Relaxed structures: In0.5Al0.4375Ga0.0625As/InAs0.75P0.25 on InP(001)

Each layer is strained to the substrate's lattice, and an alloy is one quasirandom cell.

A superlattice of the two layers (Al11As42GaIn36P6), relaxed in r2SCAN:
96
Lattice="8.3226 0 0 0 8.3226 0 0 0 36.1527" pbc="T T T"
Al 0.021 4.182 0.697
Al 4.146 4.221 0.654
In 0.018 8.306 0.728
Al 4.153 8.261 0.659
As 6.232 4.172 1.98
As 2.097 4.262 2.061
As 6.116 8.317 2.108
As 2.216 8.223 2.175
In 2.131 2.117 3.602
In 6.19 2.124 3.612
Al 2.12 6.207 3.586
In 6.202 6.203 3.627
As 0.118 6.238 4.999
As 0.001 2.077 5.111
As 4.037 6.126 5.125
As 4.158 2.188 5.254
In 0.043 4.195 6.634
Al 4.124 4.198 6.644
In 0.043 8.281 6.633
In 4.121 8.281 6.641
As 6.14 4.269 8.045
As 2.193 4.163 8.166
As 6.244 8.215 8.158
As 2.08 0.001 8.281
Al 2.113 2.115 9.57
In 6.202 2.115 9.565
Al 2.109 6.21 9.559
Ga 6.203 6.206 9.555
As 0 6.124 10.857
As 0.107 2.193 10.967
As 4.152 6.238 10.98
As 4.044 2.081 11.089
Al 0.03 4.195 12.376
Al 4.131 4.192 12.392
In 0.04 8.285 12.357
Al 4.125 8.29 12.395
As 6.246 4.166 13.669
As 6.152 0.001 13.754
As 2.077 4.283 13.792
As 2.176 8.211 13.895
In 2.09 2.116 15.302
In 6.231 2.107 15.289
Al 2.093 6.214 15.33
In 6.227 6.221 15.296
As 0.089 6.226 16.755
As 4.07 6.209 16.787
As 4.167 2.111 16.873
As 8.316 2.096 16.859
In 4.186 4.187 18.445
In 8.3 4.195 18.418
In 0.019 8.289 18.369
In 4.143 8.3 18.359
P 6.246 4.195 19.932
As 6.237 8.292 19.913
As 2.077 4.179 19.982
As 2.087 8.305 19.966
In 6.243 2.118 21.415
In 2.079 2.077 21.517
In 6.207 6.207 21.495
In 2.125 6.245 21.574
As 4.196 2.084 23.039
As 8.288 2.084 23.042
P 4.194 6.237 23.058
As 8.299 6.24 23.059
In 8.271 0.003 24.619
In 4.209 4.197 24.583
In 8.276 4.159 24.624
In 4.214 8.286 24.576
As 2.091 4.165 26.122
P 6.232 4.166 26.13
As 2.091 8.319 26.123
P 6.232 8.318 26.129
In 6.237 2.079 27.602
In 6.243 6.244 27.61
In 2.083 2.085 27.696
In 2.078 6.237 27.703
As 4.192 2.083 29.221
As 8.291 2.089 29.233
As 4.192 6.24 29.225
As 8.29 6.234 29.234
In 4.177 0.003 30.788
In 4.217 4.159 30.796
In 8.265 4.166 30.832
In 8.307 8.319 30.801
As 2.101 4.169 32.316
As 6.235 0.001 32.392
P 6.219 4.163 32.359
As 2.088 8.315 32.353
In 2.103 2.097 33.894
In 6.217 2.137 33.901
In 2.145 6.225 33.923
In 6.178 6.189 33.902
As 0.011 2.181 35.447
As 8.319 6.142 35.404
As 4.149 2.083 35.527
P 4.167 6.237 35.49
